Relaxed structures from a DFT study of these cases:
- an O vacancy with 2 N in place of 2 O beside it near the interface of amorphous HfO2 on amorphous InGa3Zn2O8
- an O vacancy near the interface of amorphous HfO2 on amorphous InGa3Zn2O8

They can include metastable forms and reference structures, such as a clean host or a free molecule. Learned potentials proposed many of the starting structures, and made any amorphous part.

A periodic cell (Ga30Hf40In10N2O157Zn20, charge -1, net moment 1 μB), relaxed in r2SCAN:
259
Lattice="11 0 0 0 11 0 0 0 25.96" pbc="T T T"
O 6.281 8.375 -0.001
Ga 0.855 4.844 0.19
O 0.625 1.332 0.372
Ga 1.809 9.35 0.54
O 4.503 5.734 0.713
O 4.269 10.988 0.658
O 0.553 8.026 0.784
O 10.26 5.824 0.935
O 3.446 8.453 0.902
Zn 4.768 1.888 0.986
In 9.737 2.44 1.098
O 7.677 9.965 1.309
Zn 7.281 0.857 1.716
O 1.824 5.508 1.67
O 7.17 5.864 1.693
Zn 7.076 7.97 1.787
In 9.772 9.82 1.822
O 1.026 10.356 1.913
Ga 1.399 1.292 2.121
O 6.22 2.613 2.129
Zn 5.72 4.566 2.088
Ga 4.498 9.768 2.089
O 3.151 2.029 2.162
Ga 0.497 6.774 2.257
O 9.039 7.786 2.306
O 0.584 3.041 2.371
O 9.328 0.859 2.466
O 8.879 3.72 2.542
Ga 8.884 5.601 2.517
In 3.459 6.766 2.463
Zn 2.631 3.841 2.692
O 5.232 8.075 2.842
O 5.76 0.051 2.978
O 1.693 7.854 3.15
O 4.243 4.902 3.36
O 10.577 5.798 3.549
O 3.326 10.159 3.46
Zn 7.562 2.833 3.632
Zn 4.05 1.002 3.689
Ga 1.481 9.662 3.715
Ga 0.167 4.073 3.885
O 1.164 0.755 4.033
O 10.315 9.638 3.969
O 8.15 6.061 4.258
In 10.081 0.794 4.505
O 1.902 4.289 4.547
In 9.075 7.941 4.48
Ga 6.75 10.653 4.462
Ga 5.467 7.884 4.697
O 7.117 8.886 4.666
O 8.013 0.994 4.92
O 3.469 6.904 4.856
O 10.237 2.965 5.019
O 6.593 3.562 5.077
O 3.68 1.963 5.247
Ga 3.479 5.052 5.152
Ga 7.209 5.192 5.533
O 1.621 9.348 5.583
O 5.881 6.433 5.709
O 5.885 0.238 5.979
In 1.907 1.2 5.994
Zn 5.074 2.87 6.147
Ga 2.778 8.059 6.092
O 4.594 8.703 6.325
O 9.74 7.897 6.45
O 10.816 0.324 6.555
Zn 0.012 9.318 6.689
Ga 7.465 1.114 6.766
Ga 10.457 3.391 6.794
O 4.085 4.501 6.819
Ga 4.766 10.381 7.126
O 10.516 5.154 7.233
O 1.085 2.655 7.276
O 7.909 5.213 7.259
O 3.051 0.008 7.393
Zn 5.673 7.251 7.405
O 6.306 2.316 7.575
O 9.091 2.317 7.558
Ga 9.106 6.621 7.624
O 2.066 7.479 7.69
O 8.322 10.761 7.79
Zn 0.933 5.943 8.122
Ga 9.93 0.646 8.212
O 7.405 7.663 8.251
In 7.672 3.615 8.65
O 5.787 10.416 8.642
Ga 4.232 4.651 8.726
O 0.413 9.788 8.66
Zn 1.877 2.475 8.937
O 4.566 6.649 8.871
Ga 7.463 9.439 8.886
Ga 2.225 10.27 8.877
Zn 5.476 1.52 9.209
O 3.814 2.86 9.197
O 10.223 6.897 9.192
O 2.377 5.421 9.435
Ga 2.888 7.383 9.428
O 5.985 4.612 9.595
O 3.514 9.157 9.583
O 2.032 0.688 9.98
Ga 10.748 8.643 10.008
O 9.943 1.048 10.052
O 7.18 2.041 10.097
O 8.974 9.344 10.137
In 6.365 6.635 10.173
O 8.773 4.202 10.37
O 6.459 8.857 10.53
O 1.401 7.777 10.6
O 1.229 2.971 10.706
Ga 9.61 5.841 10.694
Ga 4.882 9.903 10.705
O 4.861 0.727 10.849
Ga 8.341 0.993 11.036
Zn 0.535 0.387 11.104
Ga 1.721 4.759 11.077
O 8.189 6.859 11.178
In 3.317 2.024 11.254
Zn 7.183 3.535 11.521
N 10.975 5.143 11.738
Ga 8.015 8.776 11.689
O 3.306 4.086 11.824
O 5.111 6.705 11.844
O 0.111 9.58 11.794
In 10.384 3.05 11.911
O 7.786 10.732 12.262
O 4.546 9.389 12.43
O 8.428 2.24 12.504
Ga 4.601 5.13 12.513
Ga 1.212 8.109 12.504
O 10.99 1.181 12.791
O 6.067 4.078 12.931
O 2.851 0.998 12.991
O 2.213 6.481 12.95
Zn 5.754 8.061 13.168
O 10.671 7.477 13.372
O 7.67 8.244 13.402
Zn 10.268 10.284 13.416
Zn 3.494 10.258 13.673
O 0.71 3.509 13.785
Hf 0.454 5.578 13.787
Hf 7.431 0.792 14.093
O 2.127 8.748 14.118
Hf 1.477 1.701 14.233
O 4.282 5.361 14.375
Zn 8.924 7.246 14.511
O 5.784 2.033 14.723
Hf 3.218 7.069 14.76
O 8.878 10.626 14.794
O 0.464 10.742 14.948
Hf 5.584 4.012 15.034
O 5.001 8.021 14.96
O 8.614 2.141 15.243
N 9.988 5.693 15.285
O 6.105 10.641 15.269
O 1.742 5.77 15.414
O 3.092 2.547 15.48
O 3.182 10.733 15.549
O 7.214 4.987 15.598
Hf 9.002 4.033 15.943
Hf 9.94 0.766 16.149
Hf 4.598 1.031 16.113
O 0.61 1.855 16.071
O 7.931 7.821 16.182
Hf 1.494 9.487 16.222
Hf 6.204 8.884 16.426
O 2.786 7.884 16.615
O 10.94 7.992 16.678
Hf 0.444 6.014 16.913
O 5.325 3.954 17.046
O 10.869 3.968 17.027
Hf 1.894 2.969 17.199
O 10.292 10.32 17.507
O 5.963 1.24 17.613
O 5.464 7.224 17.558
Hf 9.143 8.463 17.736
O 8.4 4.272 17.773
Hf 6.782 5.669 17.787
O 9.484 1.756 17.916
O 3.503 1.854 17.901
O 7.581 9.777 17.855
O 2.162 10.155 17.928
O 2.075 4.847 17.978
O 4.999 9.745 17.952
Hf 3.668 8.157 18.46
O 1.069 1.891 18.732
O 8.214 6.846 18.686
Hf 5.289 2.857 18.816
O 10.72 5.762 18.872
Hf 10.095 3.592 18.953
O 1.667 7.623 19.071
Hf 6.407 10.954 19.211
Hf 10.054 0.363 19.294
Hf 2.676 0.525 19.37
O 6.047 4.808 19.405
O 3.81 6.453 19.624
O 10.099 8.466 19.559
O 6.931 2.124 19.803
Hf 1.745 5.693 19.86
O 4.649 0.957 20
O 3.284 9.485 20.129
O 8.337 10.815 20.147
O 0.774 10.806 20.221
O 8.86 4.5 20.263
O 4.182 3.446 20.43
O 0.683 3.962 20.369
Hf 9.441 6.488 20.442
O 9.864 2.049 20.478
Hf 0.938 8.792 20.566
O 6.133 9.748 20.924
O 2.385 1.605 21.191
Hf 4.703 5.343 21.156
Hf 7.61 3.265 21.308
O 0.367 6.804 21.269
O 8.046 7.682 21.32
Hf 0.575 2.299 21.52
O 2.63 5.606 21.701
Hf 8.08 9.624 21.823
Hf 4.373 9.064 21.881
O 10.241 9.492 21.94
Hf 4.222 2.031 22.023
O 6.612 4.905 21.96
O 5.274 7.185 21.997
O 2.28 8.436 22.16
O 6.233 2.143 22.515
O 9.107 5.694 22.461
O 4.249 10.98 22.538
O 8.704 2.801 22.947
O 4.222 3.989 22.896
Hf 7.217 6.667 22.942
O 0.474 3.474 23.125
Hf 1.619 6.748 23.066
O 0.415 0.936 23.226
O 7.157 8.707 23.481
O 8.648 10.757 23.502
Hf 10.648 10.158 23.754
Hf 9.655 4.375 23.868
O 0.301 8.199 23.943
O 3.169 1.723 24.034
O 4.263 8.928 24.023
Hf 7.109 2.198 24.418
O 5.784 5.96 24.45
O 3.096 6.358 24.384
O 0.299 5.785 24.5
Hf 3.913 10.865 24.567
O 6.064 0.311 24.701
Hf 1.262 2.178 24.661
O 8.458 6.597 24.718
Hf 4.133 4.479 24.793
O 1.905 10.292 24.937
O 8.019 3.943 25.046
Hf 7.479 9.949 25.152
O 5.42 3.002 25.392
Hf 10.181 7.356 25.389
Hf 4.622 7.451 25.357
O 10.664 3.491 25.519
O 2.317 3.827 25.467
O 9.595 9.412 25.508
Zn 7.193 5.496 25.799
O 8.216 1.286 25.882

A periodic cell (Ga30Hf40In10N2O157Zn20), relaxed in r2SCAN:
259
Lattice="11 0 0 0 11 0 0 0 25.96" pbc="T T T"
O 6.225 8.399 0.015
Ga 0.84 4.84 0.171
O 0.617 1.333 0.39
Ga 1.78 9.36 0.544
O 4.476 5.735 0.737
O 4.257 10.987 0.674
O 0.475 8.079 0.828
O 10.245 5.828 0.927
O 3.406 8.451 0.917
Zn 4.757 1.886 0.986
In 9.739 2.438 1.104
O 7.678 9.96 1.301
Zn 7.274 0.85 1.7
O 1.8 5.515 1.659
O 7.156 5.853 1.687
Zn 7.058 7.965 1.77
In 9.768 9.804 1.808
O 1.027 10.369 1.934
Ga 1.394 1.294 2.131
O 6.202 2.615 2.138
Zn 5.687 4.569 2.058
Ga 4.482 9.764 2.092
O 3.145 2.031 2.179
Ga 0.477 6.774 2.254
O 8.999 7.774 2.328
O 0.577 3.039 2.384
O 9.322 0.849 2.469
O 8.877 3.722 2.549
Ga 8.865 5.608 2.518
In 3.437 6.764 2.464
Zn 2.604 3.847 2.686
O 5.216 8.073 2.846
O 5.757 0.05 2.981
O 1.674 7.847 3.163
O 4.223 4.895 3.365
O 10.559 5.801 3.548
O 3.325 10.155 3.479
Zn 7.534 2.862 3.618
Zn 4.043 1.003 3.695
Ga 1.475 9.66 3.714
Ga 0.142 4.075 3.888
O 10.293 9.631 3.97
O 1.149 0.757 4.051
O 8.139 6.046 4.275
In 10.065 0.788 4.497
In 9.051 7.937 4.481
Ga 6.733 10.648 4.466
O 1.878 4.296 4.552
Ga 5.449 7.876 4.695
O 7.094 8.883 4.686
O 8.006 0.973 4.932
O 3.465 6.906 4.851
O 10.215 2.96 5.021
O 6.586 3.545 5.097
Ga 3.458 5.052 5.146
O 3.661 1.946 5.266
Ga 7.192 5.181 5.545
O 1.611 9.363 5.584
O 5.87 6.429 5.71
O 5.861 0.244 5.976
In 1.886 1.187 6.002
Ga 2.759 8.062 6.075
Zn 5.05 2.87 6.158
O 4.57 8.705 6.32
O 9.732 7.886 6.445
O 10.796 0.316 6.556
Zn 0.002 9.309 6.687
Ga 7.452 1.109 6.765
Ga 10.427 3.382 6.794
O 4.067 4.511 6.812
Ga 4.737 10.384 7.118
O 10.503 5.14 7.249
O 1.05 2.634 7.274
O 7.904 5.191 7.269
O 3.027 0.017 7.419
Zn 5.658 7.253 7.397
O 6.296 2.309 7.576
O 9.074 2.309 7.572
Ga 9.09 6.612 7.617
O 2.038 7.469 7.659
O 8.311 10.757 7.778
Zn 0.915 5.93 8.143
Ga 9.919 0.631 8.218
O 7.398 7.653 8.226
O 5.779 10.393 8.614
In 7.645 3.6 8.676
Ga 4.197 4.658 8.726
O 0.389 9.797 8.657
Zn 1.828 2.525 8.943
O 4.552 6.669 8.862
Ga 7.443 9.428 8.855
Ga 2.194 10.316 8.919
O 3.781 2.859 9.147
Zn 5.454 1.521 9.188
O 10.197 6.898 9.189
O 2.367 5.453 9.441
Ga 2.869 7.4 9.384
O 5.956 4.618 9.565
O 3.479 9.174 9.583
O 1.923 0.718 10.021
Ga 10.715 8.649 10.003
O 9.928 1.047 10.056
O 7.151 2.025 10.119
O 8.94 9.36 10.108
In 6.339 6.626 10.165
O 8.752 4.187 10.389
O 6.435 8.836 10.497
O 1.384 7.776 10.558
O 1.232 3.086 10.679
Ga 9.575 5.84 10.686
Ga 4.874 9.896 10.692
O 4.778 0.712 10.767
Ga 8.325 0.958 11.038
Zn 0.453 0.303 11.192
In 3.284 2.055 11.214
Ga 1.75 4.861 11.153
O 8.166 6.87 11.155
Zn 7.162 3.455 11.604
O 3.365 4.114 11.737
Ga 7.983 8.786 11.662
In 10.377 3.065 11.8
N 10.932 5.177 11.758
O 0.036 9.512 11.796
O 5.159 6.68 11.88
O 7.707 10.704 12.24
O 4.602 9.404 12.431
O 8.467 2.194 12.489
Ga 4.651 5.093 12.531
Ga 1.251 8.075 12.451
O 0.082 1.32 12.761
O 2.172 6.415 12.86
O 2.966 1.047 12.992
O 6.009 3.955 12.995
Zn 5.777 8.057 13.182
O 7.72 8.225 13.395
O 10.703 7.594 13.496
Zn 10.234 9.544 13.713
Zn 3.519 10.265 13.658
O 0.928 3.578 13.806
Hf 0.416 5.538 13.796
O 2.196 8.724 14.01
Hf 7.476 0.708 14.104
Hf 1.498 1.689 14.133
O 4.229 5.337 14.355
Zn 8.776 7.062 14.535
Hf 3.217 7.064 14.726
O 5.891 1.944 14.799
O 8.887 10.519 14.833
O 0.449 10.631 14.877
O 5.026 7.955 14.961
Hf 5.33 3.851 15.126
O 8.698 2.058 15.209
N 9.903 5.583 15.226
O 6.114 10.546 15.252
O 1.695 5.85 15.397
O 3.398 2.643 15.521
O 3.125 10.751 15.519
O 7.077 4.846 15.64
Hf 8.871 3.958 15.934
O 0.776 1.756 16.025
Hf 10.026 0.716 16.09
Hf 4.666 0.899 16.15
O 7.902 7.708 16.207
Hf 1.496 9.473 16.244
Hf 6.207 8.822 16.441
O 2.823 7.909 16.579
O 10.917 7.907 16.668
Hf 0.384 5.92 16.901
O 10.841 3.884 16.974
Hf 1.964 2.935 17.179
O 5.264 4.015 17.161
O 10.355 10.26 17.457
O 6.025 1.245 17.624
O 5.461 7.223 17.616
Hf 9.148 8.401 17.732
O 8.385 4.221 17.801
Hf 6.746 5.612 17.799
O 9.536 1.686 17.873
O 3.536 1.781 17.893
O 2.04 4.826 17.935
O 7.592 9.724 17.851
O 4.977 9.792 17.868
O 2.177 10.114 17.939
Hf 3.659 8.149 18.457
O 1.136 1.901 18.711
O 8.221 6.797 18.702
Hf 5.293 2.824 18.848
Hf 10.116 3.533 18.929
O 10.718 5.723 18.865
O 1.673 7.609 19.072
Hf 6.426 10.938 19.205
Hf 10.05 0.291 19.259
Hf 2.698 0.502 19.368
O 6.101 4.754 19.478
O 10.091 8.459 19.549
O 3.798 6.402 19.599
O 6.946 2.095 19.827
Hf 1.742 5.669 19.846
O 4.668 0.939 20.005
O 3.324 9.465 20.12
O 8.334 10.786 20.134
O 0.781 10.78 20.192
O 8.915 4.452 20.297
O 9.913 1.983 20.424
O 4.165 3.425 20.439
O 0.702 3.926 20.36
Hf 9.426 6.453 20.447
Hf 0.926 8.772 20.562
O 6.13 9.722 20.896
O 2.397 1.549 21.196
Hf 4.687 5.331 21.161
Hf 7.571 3.293 21.299
O 0.353 6.781 21.261
O 8.05 7.665 21.339
Hf 0.59 2.255 21.495
O 2.619 5.599 21.696
Hf 8.066 9.61 21.814
Hf 4.381 9.056 21.885
O 10.235 9.477 21.932
Hf 4.22 2.016 22.037
O 6.588 4.913 22.003
O 5.251 7.173 21.995
O 2.273 8.427 22.145
O 6.218 2.149 22.532
O 9.083 5.697 22.511
O 4.278 10.97 22.555
O 8.703 2.766 22.904
O 4.2 3.979 22.902
Hf 7.191 6.676 22.961
O 0.496 3.438 23.11
Hf 1.611 6.744 23.057
O 0.411 0.92 23.225
O 7.066 8.736 23.448
O 8.634 10.735 23.497
Hf 10.635 10.148 23.745
Hf 9.687 4.306 23.811
O 3.173 1.711 24.041
O 0.313 8.2 23.955
O 4.221 8.914 24.033
Hf 7.101 2.212 24.42
O 3.068 6.341 24.395
O 0.275 5.776 24.486
O 5.756 5.964 24.472
Hf 3.917 10.854 24.577
O 6.068 0.318 24.732
Hf 1.264 2.15 24.664
Hf 4.117 4.474 24.791
O 8.382 6.755 24.759
O 8.02 3.982 24.981
O 1.897 10.313 24.954
Hf 7.464 9.923 25.135
O 5.419 3.013 25.41
Hf 10.166 7.349 25.378
Hf 4.587 7.446 25.367
O 10.656 3.479 25.509
O 2.306 3.811 25.475
O 9.587 9.427 25.505
Zn 7.211 5.513 25.785
O 8.214 1.334 25.9

A periodic cell (Ga30Hf40In10N2O157Zn20), relaxed in r2SCAN:
259
Lattice="11 0 0 0 11 0 0 0 25.96" pbc="T T T"
O 6.229 8.403 0.024
Ga 0.842 4.85 0.182
O 0.616 1.342 0.398
Ga 1.782 9.37 0.551
O 4.482 5.744 0.74
O 4.256 10.994 0.68
O 0.472 8.094 0.838
O 10.246 5.838 0.938
O 3.409 8.459 0.92
Zn 4.758 1.893 0.993
In 9.741 2.446 1.113
O 7.677 9.969 1.311
Zn 7.274 0.858 1.709
O 1.803 5.522 1.668
O 7.156 5.861 1.697
Zn 7.057 7.974 1.782
In 9.77 9.811 1.817
O 1.032 10.378 1.944
Ga 1.397 1.3 2.139
O 6.205 2.622 2.145
Zn 5.69 4.575 2.066
Ga 4.482 9.771 2.099
O 3.147 2.038 2.185
Ga 0.481 6.784 2.263
O 9.001 7.784 2.332
O 0.581 3.046 2.393
O 9.326 0.857 2.476
Ga 8.869 5.617 2.521
In 3.442 6.769 2.469
O 8.883 3.731 2.56
Zn 2.607 3.853 2.696
O 5.215 8.079 2.856
O 5.758 0.057 2.986
O 1.684 7.854 3.164
O 4.225 4.902 3.372
O 3.33 10.161 3.49
Zn 7.539 2.868 3.624
O 10.562 5.811 3.557
Zn 4.047 1.01 3.701
Ga 1.482 9.664 3.725
Ga 0.144 4.084 3.894
O 10.295 9.637 3.978
O 1.154 0.76 4.061
O 8.138 6.057 4.273
In 10.069 0.794 4.504
In 9.053 7.943 4.488
Ga 6.739 10.653 4.468
O 1.88 4.3 4.563
Ga 5.448 7.883 4.706
O 7.096 8.888 4.689
O 8.009 0.978 4.936
O 3.463 6.908 4.866
O 10.23 2.963 5.03
O 6.593 3.553 5.103
Ga 3.46 5.055 5.156
O 3.664 1.966 5.264
Ga 7.194 5.193 5.544
O 1.605 9.346 5.592
O 5.87 6.436 5.72
O 5.863 0.248 5.976
In 1.892 1.208 6.005
Ga 2.763 8.059 6.097
Zn 5.058 2.875 6.16
O 4.577 8.706 6.332
O 9.723 7.894 6.455
O 10.8 0.32 6.561
Zn 10.997 9.314 6.691
Ga 7.449 1.114 6.769
Ga 10.439 3.391 6.802
O 4.07 4.509 6.822
Ga 4.75 10.386 7.123
O 1.056 2.637 7.298
O 10.509 5.148 7.25
O 7.906 5.21 7.264
O 3.033 0.007 7.391
Zn 5.656 7.253 7.412
O 6.293 2.313 7.581
O 9.072 2.317 7.559
Ga 9.093 6.621 7.632
O 2.051 7.472 7.689
O 8.307 10.761 7.786
Ga 9.912 0.646 8.208
Zn 0.914 5.944 8.151
O 7.392 7.663 8.249
O 5.777 10.416 8.63
In 7.652 3.615 8.656
Ga 4.213 4.66 8.732
O 0.404 9.783 8.656
O 4.55 6.661 8.876
Ga 7.447 9.44 8.883
Ga 2.21 10.278 8.881
Zn 1.861 2.501 8.955
Zn 5.468 1.527 9.216
O 3.801 2.866 9.187
O 10.21 6.9 9.195
O 2.365 5.428 9.45
Ga 2.872 7.389 9.427
O 5.967 4.626 9.572
O 3.498 9.164 9.578
O 2.008 0.698 9.973
O 9.943 1.041 10.038
Ga 10.731 8.648 10.009
O 7.171 2.047 10.108
O 8.959 9.35 10.127
In 6.357 6.637 10.175
O 8.745 4.225 10.356
O 6.446 8.863 10.522
O 1.385 7.778 10.594
O 1.242 2.988 10.729
Ga 9.597 5.842 10.704
Ga 4.868 9.902 10.706
O 4.835 0.724 10.831
Ga 8.347 1.005 11.037
Zn 0.527 0.377 11.111
Ga 1.731 4.785 11.118
O 8.181 6.874 11.172
In 3.305 2.03 11.257
Zn 7.21 3.544 11.547
N 10.959 5.139 11.745
Ga 8.001 8.79 11.687
O 3.331 4.091 11.808
O 5.115 6.701 11.848
O 0.087 9.568 11.788
In 10.412 3.045 11.949
O 7.776 10.745 12.255
O 4.544 9.387 12.428
O 8.46 2.248 12.495
Ga 4.622 5.122 12.522
Ga 1.195 8.093 12.503
O 0.001 1.164 12.796
O 6.08 4.071 12.947
O 2.194 6.455 12.929
O 2.857 0.992 12.987
Zn 5.75 8.06 13.175
O 10.658 7.469 13.378
O 7.666 8.252 13.399
Zn 10.266 10.273 13.425
Zn 3.486 10.245 13.674
O 0.728 3.497 13.784
Hf 0.431 5.566 13.803
Hf 7.419 0.781 14.104
O 2.118 8.734 14.099
Hf 1.494 1.681 14.25
O 4.271 5.354 14.373
Zn 8.912 7.242 14.519
O 5.776 2.025 14.739
Hf 3.205 7.062 14.754
O 8.87 10.621 14.795
O 4.988 8.013 14.959
O 0.457 10.733 14.951
Hf 5.559 4 15.059
O 8.603 2.134 15.246
N 9.967 5.675 15.292
O 6.096 10.631 15.265
O 1.724 5.775 15.413
O 3.096 2.544 15.487
O 3.151 10.737 15.54
O 7.193 4.974 15.622
Hf 8.978 4.021 15.965
Hf 4.589 1.012 16.126
O 0.609 1.849 16.078
Hf 9.935 0.763 16.152
O 7.92 7.808 16.187
Hf 1.476 9.476 16.234
Hf 6.193 8.874 16.43
O 2.778 7.882 16.61
O 10.926 7.979 16.684
Hf 0.431 6.003 16.926
O 10.855 3.961 17.04
O 5.299 3.966 17.066
Hf 1.886 2.964 17.212
O 10.283 10.312 17.507
O 5.961 1.247 17.614
O 5.455 7.23 17.571
Hf 9.13 8.456 17.743
O 8.386 4.27 17.8
Hf 6.769 5.667 17.803
O 3.495 1.841 17.904
O 9.478 1.753 17.916
O 4.976 9.761 17.929
O 7.566 9.769 17.854
O 2.147 10.143 17.935
O 2.06 4.846 17.981
Hf 3.655 8.158 18.463
O 1.068 1.888 18.744
O 8.201 6.844 18.703
Hf 5.276 2.854 18.826
O 10.708 5.759 18.886
Hf 10.085 3.591 18.97
O 1.657 7.621 19.078
Hf 6.398 10.954 19.206
Hf 10.043 0.359 19.294
Hf 2.673 0.516 19.375
O 6.046 4.801 19.426
O 3.799 6.448 19.625
O 10.086 8.463 19.566
O 6.921 2.126 19.813
Hf 1.736 5.691 19.869
O 4.644 0.958 20.003
O 3.284 9.485 20.131
O 8.323 10.813 20.145
O 0.762 10.806 20.229
O 8.865 4.503 20.301
O 4.168 3.445 20.44
O 0.682 3.955 20.381
O 9.863 2.042 20.476
Hf 9.427 6.494 20.461
Hf 0.922 8.792 20.57
O 6.116 9.742 20.907
O 2.386 1.582 21.201
Hf 4.691 5.346 21.162
Hf 7.584 3.274 21.314
O 0.352 6.804 21.282
O 8.031 7.684 21.341
Hf 0.579 2.28 21.514
O 2.621 5.614 21.711
Hf 8.053 9.63 21.822
Hf 4.366 9.067 21.889
O 10.219 9.486 21.946
Hf 4.217 2.03 22.031
O 6.597 4.917 21.979
O 5.252 7.186 22.008
O 2.268 8.443 22.16
O 6.221 2.152 22.535
O 9.089 5.717 22.517
O 4.263 10.982 22.555
O 8.701 2.781 22.935
O 4.207 3.989 22.905
Hf 7.19 6.683 22.963
O 0.49 3.457 23.126
Hf 1.608 6.76 23.07
O 0.403 0.934 23.235
O 7.078 8.739 23.464
O 8.623 10.755 23.505
Hf 9.677 4.334 23.835
Hf 10.625 10.162 23.753
O 3.17 1.725 24.046
O 0.309 8.216 23.968
O 4.226 8.928 24.037
Hf 7.102 2.22 24.431
O 3.068 6.352 24.406
O 0.276 5.791 24.501
O 5.756 5.971 24.471
Hf 3.914 10.868 24.58
O 6.064 0.328 24.738
Hf 1.262 2.162 24.674
Hf 4.116 4.481 24.794
O 8.389 6.742 24.763
O 8.014 3.991 25.002
O 1.899 10.325 24.962
Hf 7.46 9.934 25.146
O 5.416 3.022 25.418
Hf 10.163 7.363 25.389
Hf 4.588 7.456 25.369
O 10.656 3.492 25.523
O 2.306 3.822 25.482
O 9.58 9.437 25.51
Zn 7.199 5.525 25.795
O 8.213 1.341 25.91
